Relaxed structures: CoAl(110) on AlF3(10−10) (rhombohedral trifluoride structure)

The metal film is strained to fit the substrate, and the learned potential PET-MAD placed it. DFT then relaxed the substrate's upper half and the film's two nearest planes, with the rest of the film rigid.

The substrate's slab alone (24 Al and 72 F atoms), relaxed in r2SCAN+rVV10:
96
Lattice="-1.7228 4.4818 0 -23.3193 -8.9636 0 0 0 29.3243" pbc="T T F"
F -21.205 -7.579 5.5
F -9.545 -3.097 5.5
F -16.714 -1.867 5.503
F -5.054 2.615 5.503
F -19.537 -4.306 6.797
F -13.285 -3.166 6.797
F -7.877 0.176 6.797
F -1.625 1.316 6.797
Al -15.685 -5.927 6.904
F -23.544 -5.522 6.922
F -17.073 -4.95 6.921
Al -23.168 -3.868 6.903
Al -4.026 -1.445 6.904
F -11.884 -1.04 6.922
F -5.413 -0.468 6.921
Al -11.508 0.614 6.903
F -22.653 -7.672 7.902
F -10.993 -3.19 7.902
F -17.852 -2.755 7.905
F -6.192 1.727 7.905
F -14.711 -5.113 8.058
Al -18.469 -4.488 8.078
F -21.901 -3.817 8.059
Al -12.613 -2.316 8.077
F -3.051 -0.632 8.058
Al -6.809 -0.006 8.078
F -10.241 0.665 8.059
Al -0.953 2.166 8.077
F -18.784 -6.233 8.369
F -7.124 -1.751 8.369
F -14.015 -1.231 8.37
F -2.355 3.251 8.37
F -19.675 -3.987 9.309
F -13.171 -3.496 9.309
F -8.015 0.495 9.309
F -1.512 0.986 9.309
Al -19.433 -7.47 9.477
F -23.383 -5.896 9.477
Al -13.603 -5.229 9.477
F -17.205 -4.562 9.477
Al -7.773 -2.988 9.477
F -11.724 -1.414 9.477
Al -1.943 -0.747 9.477
F -5.545 -0.08 9.477
F -20.922 -6.496 9.749
F -15.78 -2.468 9.749
F -9.263 -2.014 9.749
F -4.12 2.014 9.749
F -14.958 -4.716 10.573
F -21.819 -4.275 10.574
F -3.298 -0.234 10.573
F -10.159 0.207 10.574
Al -22.285 -6.007 10.839
Al -16.464 -3.742 10.839
Al -10.625 -1.525 10.838
Al -4.804 0.74 10.839
F -18.669 -6.649 10.92
F -7.009 -2.167 10.92
F -14.21 -0.844 10.921
F -2.55 3.638 10.921
F -22.701 -7.735 11.028
F -11.042 -3.253 11.028
F -17.93 -2.738 11.029
F -6.271 1.743 11.029
F -23.576 -5.517 11.966
F -17.095 -4.971 11.967
F -11.916 -1.035 11.966
F -5.435 -0.489 11.967
Al -23.244 -8.905 12.291
F -21.154 -6.104 12.252
Al -11.584 -4.423 12.291
F -15.69 -2.914 12.253
Al -19.119 -2.233 12.291
F -9.495 -1.622 12.252
F -4.03 1.567 12.253
Al -7.46 2.249 12.291
F -19.728 -3.97 12.48
F -13.201 -3.541 12.48
F -8.068 0.512 12.48
F -1.541 0.941 12.48
F -18.795 -6.252 13.449
Al -20.206 -5.306 13.435
Al -14.45 -2.868 13.435
F -7.135 -1.771 13.449
F -14.038 -1.219 13.448
Al -8.546 -0.824 13.435
Al -2.79 1.614 13.435
F -2.378 3.263 13.448
F -22.539 -8.057 13.551
F -10.879 -3.575 13.551
F -18.028 -2.389 13.552
F -6.369 2.093 13.552
F -20.938 -4.91 14.821
F -14.727 -3.64 14.828
F -9.278 -0.428 14.821
F -3.067 0.842 14.828

The strained film alone (44 Al and 44 Co atoms), relaxed in r2SCAN+rVV10:
88
Lattice="-1.7228 4.4818 0 -23.3193 -8.9636 0 0 0 29.3243" pbc="T T F"
Al -20.805 -7.403 16.839
Al -24.021 -5.366 16.839
Al -19.311 -4.958 16.839
Al -14.602 -4.551 16.839
Al -17.818 -2.514 16.839
Al -13.108 -2.106 16.839
Al -8.398 -1.699 16.839
Al -3.689 -1.291 16.839
Al -11.615 0.338 16.839
Al -6.905 0.746 16.839
Al -2.195 1.153 16.839
Co -23.16 -7.607 17.044
Co -21.666 -5.162 17.044
Co -16.956 -4.755 17.044
Co -12.247 -4.347 17.044
Co -20.173 -2.718 17.044
Co -15.463 -2.31 17.044
Co -10.753 -1.903 17.044
Co -6.044 -1.495 17.044
Co -9.26 0.542 17.044
Co -4.55 0.949 17.044
Co -3.057 3.394 17.044
Al -22.413 -6.385 18.952
Co -20.058 -6.181 18.983
Al -17.703 -5.978 18.952
Co -15.349 -5.774 18.983
Co -23.274 -4.144 18.983
Al -20.92 -3.94 18.952
Co -18.565 -3.737 18.983
Al -16.21 -3.533 18.952
Co -13.855 -3.329 18.983
Al -11.5 -3.125 18.952
Co -9.145 -2.922 18.983
Al -14.716 -1.088 18.952
Co -12.362 -0.885 18.983
Al -10.007 -0.681 18.952
Co -7.652 -0.477 18.983
Al -5.297 -0.273 18.952
Co -2.942 -0.07 18.983
Al -0.587 0.134 18.952
Al -8.513 1.764 18.952
Co -6.158 1.967 18.983
Al -3.803 2.171 18.952
Co -1.449 2.375 18.983
Co -23.16 -7.608 20.962
Al -20.806 -7.404 20.962
Al -24.022 -5.367 20.962
Co -21.667 -5.163 20.962
Al -19.312 -4.959 20.962
Co -16.957 -4.756 20.962
Al -14.602 -4.552 20.962
Co -12.247 -4.348 20.962
Co -20.173 -2.718 20.962
Al -17.819 -2.515 20.962
Co -15.464 -2.311 20.962
Al -13.109 -2.107 20.962
Co -10.754 -1.903 20.962
Al -8.399 -1.7 20.962
Co -6.044 -1.496 20.962
Al -3.689 -1.292 20.962
Al -11.615 0.337 20.962
Co -9.26 0.541 20.962
Al -6.906 0.745 20.962
Co -4.551 0.949 20.962
Al -2.196 1.152 20.962
Co -3.057 3.393 20.962
Al -22.414 -6.385 22.954
Co -20.059 -6.182 22.954
Al -17.704 -5.978 22.954
Co -15.349 -5.774 22.954
Co -23.275 -4.144 22.954
Al -20.92 -3.941 22.954
Co -18.565 -3.737 22.954
Al -16.21 -3.533 22.954
Co -13.856 -3.33 22.954
Al -11.501 -3.126 22.954
Co -9.146 -2.922 22.954
Al -14.717 -1.089 22.954
Co -12.362 -0.885 22.954
Al -10.007 -0.681 22.954
Co -7.652 -0.477 22.954
Al -5.298 -0.274 22.954
Co -2.943 -0.07 22.954
Al -0.588 0.134 22.954
Al -8.514 1.764 22.954
Co -6.159 1.967 22.954
Al -3.804 2.171 22.954
Co -1.449 2.375 22.954
